Relaxed point defects in Sc2Se2S (C2/m)

Each is one defect in a periodic cell, named by the atoms that it adds and removes. Nearby atoms may have rearranged, and its site needn't be the most stable one. Unless it was free, the lattice is the bulk crystal's, which may come from another functional.

One Sc vacancy (S12Sc23Se24), relaxed in r2SCAN:
59
Lattice="0 11.4581 0 7.8549 -17.1872 6.2158 3.8632 0 -12.3845" pbc="T T T"
S 4.478 5.531 -11.53
Se 4.977 -1.853 -10.804
Se 4.988 1.851 -10.786
Sc 6.175 0.055 -9.303
Se 4.088 3.854 -7.795
Se 4.085 7.588 -7.806
Se 7.414 -1.842 -7.721
Se 7.424 1.856 -7.7
S 7.42 -5.717 -7.606
S 4.169 0.001 -7.626
Sc 8.44 -7.573 -6.164
Sc 5.208 -5.719 -6.234
Sc 8.511 -3.817 -6.169
Sc 5.198 -1.878 -6.221
Sc 5.196 1.871 -6.212
Sc 1.932 3.863 -6.192
Sc 1.932 7.597 -6.192
Sc 1.932 11.455 -6.192
Sc 8.423 -0.031 -6.027
S 2.983 5.735 -4.788
S 9.481 -5.717 -4.726
S 6.178 0.007 -4.745
Se 9.534 -9.521 -4.576
Se 6.266 -7.598 -4.625
Se 6.264 -3.856 -4.637
Se 3.037 -1.879 -4.639
Se 3.035 1.887 -4.643
Se 9.375 -13.349 -4.481
Sc 10.608 -11.526 -3.123
Sc 7.493 -5.714 -3.099
Sc 4.225 0.015 -3.07
Sc 1.11 5.661 -3.046
Se 2.343 3.838 -1.688
Se 2.184 7.666 -1.593
Se 8.681 -7.608 -1.53
Se 8.683 -3.842 -1.525
Se 5.452 -1.869 -1.543
Se 5.454 1.873 -1.531
S 8.735 -11.452 -1.381
S 5.54 -5.722 -1.424
S 2.237 0.012 -1.442
Sc 3.295 5.698 -0.141
Sc 6.522 -3.858 0.044
Sc 3.278 -1.844 -0.004
Sc 0 0.113 0
Sc 3.207 1.912 0
Sc 0 7.86 0
Sc 6.51 -11.448 0.066
Sc 6.52 -7.607 0.052
S 4.298 0.012 1.437
S 7.549 -5.728 1.458
Se 4.294 -3.873 1.532
Se 7.63 -13.333 1.626
Se 7.633 -9.599 1.637
Se 4.304 -7.571 1.552
Sc 5.543 -5.674 3.135
Se 6.741 -7.583 4.636
Se 6.73 -3.878 4.617
S 7.24 -11.656 5.361
